Relaxed crystal structures

Th4CSe3 (Cmmm), relaxed in r2SCAN:
{"group": "Cmmm", "cell": {"a": 8.495, "b": 11.686, "c": 3.996}, "sites": [["Th", "4g", 0.2892, 0, 0], ["Th", "4j", 0, 0.2729, 0.5], ["C", "2c", 0.5, 0, 0.5], ["Se", "2d", 0, 0, 0.5], ["Se", "4e", 0.25, 0.25, 0]]}

SrTh3Bi4 (Cmmm), relaxed in r2SCAN:
{"group": "Cmmm", "cell": {"a": 9.302, "b": 13.105, "c": 4.622}, "sites": [["Sr", "2a", 0, 0, 0], ["Th", "2b", 0.5, 0, 0], ["Th", "4f", 0.25, 0.25, 0.5], ["Bi", "4h", 0.2568, 0, 0.5], ["Bi", "4i", 0, 0.2524, 0]]}

LaTh3Bi4 (Cmmm), relaxed in r2SCAN:
{"group": "Cmmm", "cell": {"a": 9.236, "b": 13.05, "c": 4.612}, "sites": [["La", "2a", 0, 0, 0], ["Th", "2b", 0.5, 0, 0], ["Th", "4f", 0.25, 0.25, 0.5], ["Bi", "4h", 0.2533, 0, 0.5], ["Bi", "4i", 0, 0.2514, 0]]}

Th4CS3 (Cmmm), relaxed in r2SCAN:
{"group": "Cmmm", "cell": {"a": 8.097, "b": 11.305, "c": 3.944}, "sites": [["Th", "4g", 0.2768, 0, 0], ["Th", "4j", 0, 0.264, 0.5], ["C", "2c", 0.5, 0, 0.5], ["S", "2d", 0, 0, 0.5], ["S", "4e", 0.25, 0.25, 0]]}

Th4BS3 (Cmmm), relaxed in r2SCAN:
{"group": "Cmmm", "cell": {"a": 8.143, "b": 11.452, "c": 4.023}, "sites": [["Th", "4g", 0.273, 0, 0], ["Th", "4j", 0, 0.262, 0.5], ["B", "2c", 0.5, 0, 0.5], ["S", "2d", 0, 0, 0.5], ["S", "4e", 0.25, 0.25, 0]]}

Th4NSe3 (Cmmm), relaxed in r2SCAN:
{"group": "Cmmm", "cell": {"a": 8.446, "b": 11.601, "c": 3.947}, "sites": [["Th", "4g", 0.2889, 0, 0], ["Th", "4j", 0, 0.2729, 0.5], ["N", "2c", 0.5, 0, 0.5], ["Se", "2d", 0, 0, 0.5], ["Se", "4e", 0.25, 0.25, 0]]}
